Relaxed structures: PdCrSe4

In PdCrSe4, the spins of the Cr atoms were started parallel, alternating in sign from one plane of Cr to the next, or absent. Indices refer to the conventional cell of the ordered crystal (P2/m). On the hexagonal axes of the simpler crystal in which Cr and Pd aren't told apart, (001) is of the type {10-10}, (010) is of the type {11-20} and (100) is of the type {0001}. The atoms, the lattice and the sizes of the moments relaxed in each state.

PdCrSe4 (P2/m), spins ferromagnetic, relaxed in rev-vdW-DF2 (VASP):
{"group": "P2/m", "cell": {"a": 5.242, "b": 3.669, "c": 6.274, "beta": 90.18}, "sites": [["Cr", "1f", 0, 0.5, 0.5], ["Pd", "1a", 0, 0, 0], ["Se", "2m", 0.2659, 0, 0.3442], ["Se", "2n", 0.2588, 0.5, 0.8309]]}

PdCrSe4 (P2/m), spins alternating (001) planes, relaxed in rev-vdW-DF2 (VASP):
{"group": "P2/m", "cell": {"a": 5.228, "b": 3.658, "c": 6.314, "beta": 90.09}, "sites": [["Cr", "1f", 0, 0.5, 0.5], ["Pd", "1a", 0, 0, 0], ["Se", "2m", 0.2639, 0, 0.6597], ["Se", "2n", 0.2588, 0.5, 0.1721]]}

PdCrSe4 (P2/m), spins alternating (010) planes, relaxed in rev-vdW-DF2 (VASP):
{"group": "P2/m", "cell": {"a": 5.243, "b": 3.623, "c": 6.339, "beta": 90.56}, "sites": [["Cr", "1f", 0, 0.5, 0.5], ["Pd", "1a", 0, 0, 0], ["Se", "2m", 0.266, 0, 0.3396], ["Se", "2n", 0.2588, 0.5, 0.827]]}

PdCrSe4 (P2/m), spins alternating (100) planes, relaxed in rev-vdW-DF2 (VASP):
{"group": "P2/m", "cell": {"a": 5.205, "b": 3.683, "c": 6.287, "beta": 90.26}, "sites": [["Cr", "1f", 0, 0.5, 0.5], ["Pd", "1a", 0, 0, 0], ["Se", "2m", 0.2673, 0, 0.3447], ["Se", "2n", 0.2588, 0.5, 0.832]]}

PdCrSe4 (P2/m), no spin, relaxed in rev-vdW-DF2 (VASP):
{"group": "P2/m", "cell": {"a": 5.365, "b": 3.416, "c": 6.45, "beta": 93.28}, "sites": [["Cr", "1f", 0, 0.5, 0.5], ["Pd", "1a", 0, 0, 0], ["Se", "2m", 0.2606, 0, 0.3461], ["Se", "2n", 0.2586, 0.5, 0.8173]]}
